Relaxed structures from a DFT study of gaseous RuMe2; name: dimethylruthenium

They can include metastable forms and fragments. An ion may have rearranged or come apart. Learned potentials proposed many of the starting structures.

The neutral form of RuMe2 (2 C, 6 H and 1 Ru atoms, triplet), relaxed in ωB97X-D3(BJ):
9
pbc="F F F"
Ru 0.807 -0.19 0.854
C -1.124 0.28 1.133
H -1.368 1.253 0.693
H -1.303 0.333 2.219
H -1.788 -0.481 0.707
C 1.133 -0.282 -1.124
H 0.518 -1.057 -1.596
H 0.93 0.679 -1.609
H 2.194 -0.535 -1.277

The cation of RuMe2 (2 C, 6 H and 1 Ru atoms, charge +1, quartet), relaxed in ωB97X-D3(BJ):
9
pbc="F F F"
Ru 0.541 -0.879 0.508
C 1.178 0.112 -1.088
H 1.262 -0.635 -1.888
H 0.484 0.908 -1.363
H 2.159 0.52 -0.812
C -1.189 -0.093 1.078
H -1.038 0.243 2.112
H -1.479 0.737 0.432
H -1.918 -0.912 1.023

The anion of RuMe2 (2 C, 6 H and 1 Ru atoms, charge -1, quartet), relaxed in ωB97X-D3(BJ):
9
pbc="F F F"
Ru -0.159 -0.051 0.098
C -1.072 -0.245 -1.868
H -0.769 -1.178 -2.365
H -0.789 0.584 -2.532
H -2.171 -0.252 -1.805
C 1.069 0.245 1.869
H 0.453 0.354 2.775
H 1.747 -0.604 2.039
H 1.691 1.147 1.788
